Relaxed structures from a DFT study of gaseous Si(OH)(OEt)2; name: diethoxo(hydroxo)silicon

They can include metastable forms and fragments. An ion may have rearranged or come apart. Learned potentials proposed many of the starting structures.

The neutral form of Si(OH)(OEt)2 (4 C, 11 H, 3 O and 1 Si atoms, doublet), relaxed in ωB97X-D3(BJ):
19
pbc="F F F"
Si 0.471 -0.876 -1.057
O 1.375 -0.555 -2.402
H 1.734 -1.31 -2.879
C -1.251 2.687 -0.567
C -0.897 1.453 -1.376
O -0.176 0.542 -0.546
H -1.874 2.417 0.299
H -1.809 3.405 -1.189
H -0.339 3.18 -0.197
H -1.812 0.964 -1.755
H -0.278 1.722 -2.248
C 0.008 -2.122 2.01
C 1.182 -1.277 1.542
O 1.434 -1.43 0.146
H -0.124 -2.026 3.1
H 0.174 -3.184 1.77
H -0.926 -1.798 1.524
H 1.004 -0.211 1.766
H 2.106 -1.581 2.059

The cation of Si(OH)(OEt)2 (4 C, 11 H, 3 O and 1 Si atoms, charge +1, singlet), relaxed in ωB97X-D3(BJ):
19
pbc="F F F"
Si 0.758 -0.165 -0.599
O 1.412 0.057 -2.019
H 2.265 -0.308 -2.295
C -0.899 2.74 -1.195
C -1.501 1.358 -1.114
O -0.638 0.467 -0.317
H -0.758 3.171 -0.193
H -1.581 3.397 -1.756
H 0.065 2.729 -1.73
H -2.462 1.347 -0.585
H -1.628 0.893 -2.102
C 0.054 -2.499 1.744
C 1.145 -1.458 1.824
O 1.519 -1.001 0.473
H -0.177 -2.856 2.76
H 0.374 -3.365 1.145
H -0.872 -2.08 1.321
H 0.844 -0.571 2.398
H 2.079 -1.857 2.24

The anion of Si(OH)(OEt)2 (4 C, 11 H, 3 O and 1 Si atoms, charge -1, singlet), relaxed in ωB97X-D3(BJ):
19
pbc="F F F"
Si -1.82 0.829 0.655
O -1.582 0.965 2.363
H -1.132 0.175 2.687
C 2.065 1.606 -0.245
C 0.914 1.162 0.655
O -0.314 1.462 0.049
H 3.044 1.401 0.225
H 1.994 2.687 -0.45
H 2.025 1.077 -1.211
H 1.004 0.075 0.854
H 0.999 1.668 1.638
C -0.248 -1.678 -1.326
C -1.552 -1.624 -0.527
O -1.427 -0.891 0.657
H 0.56 -2.115 -0.716
H 0.055 -0.66 -1.616
H -0.366 -2.289 -2.24
H -2.348 -1.193 -1.172
H -1.87 -2.658 -0.279
